Relaxed crystal structures

TlAlTe2 (Pnma), no spin, relaxed in r2SCAN:
{"group": "Pnma", "cell": {"a": 7.03, "b": 4.266, "c": 18.519}, "sites": [["Tl", "4c", 0.3332, 0.75, 0.4403], ["Al", "4c", 0.9211, 0.25, 0.3206], ["Te", "4c", 0.2937, 0.25, 0.312], ["Te", "4c", 0.8239, 0.75, 0.3975]]}

TlSiTe2 (Pbam), relaxed in r2SCAN:
{"group": "Pbam", "cell": {"a": 9.229, "b": 14.881, "c": 4.057}, "sites": [["Tl", "4h", 0.1343, 0.3407, 0.5], ["Si", "4g", 0.0583, 0.0701, 0], ["Te", "4h", 0.2345, 0.0666, 0.5], ["Te", "4g", 0.9055, 0.2045, 0]]}

TlSiTe2 (P21/c), relaxed in r2SCAN:
{"group": "P2_1/c", "cell": {"a": 4.844, "b": 13.177, "c": 9.189, "beta": 90.51}, "sites": [["Tl", "4e", 0.5643, 0.317, 0.1011], ["Si", "4e", 0.1885, 0.0507, 0.9666], ["Te", "4e", 0.504, 0.0614, 0.1929], ["Te", "4e", 0.0595, 0.2156, 0.8622]]}

TlSiTe2 (I-42m), relaxed in r2SCAN:
{"group": "I-42m", "cell": {"a": 9.518, "c": 13.286}, "sites": [["Tl", "8i", 0.143, 0.143, 0.6111], ["Si", "8i", 0.0894, 0.0894, 0.1096], ["Te", "8i", 0.1734, 0.1734, 0.2744], ["Te", "8f", 0.2905, 0, 0]]}

TlSiTe2 (C2/m), no spin, relaxed in r2SCAN:
{"group": "C2/m", "cell": {"a": 15.896, "b": 7.505, "c": 4.952, "beta": 103.17}, "sites": [["Tl", "4i", 0.1691, 0.5, 0.1992], ["Si", "4i", 0.0449, 0, 0.2247], ["Te", "4h", 0, 0.2553, 0.5], ["Te", "4i", 0.1988, 0, 0.2105]]}

TlSbTe2 (R-3m), relaxed in r2SCAN:
{"group": "R-3m", "cell": {"a": 4.467, "c": 23.759}, "sites": [["Tl", "3a", 0, 0, 0], ["Sb", "3b", 0, 0, 0.5], ["Te", "6c", 0, 0, 0.2391]]}

TlPH2 (Cmcm), no spin, relaxed in r2SCAN:
{"group": "Cmcm", "cell": {"a": 4.133, "b": 13.666, "c": 5.512}, "sites": [["Tl", "4c", 0, 0.3636, 0.25], ["P", "4c", 0, 0.1406, 0.25], ["H", "8g", 0.2495, 0.0692, 0.25]]}
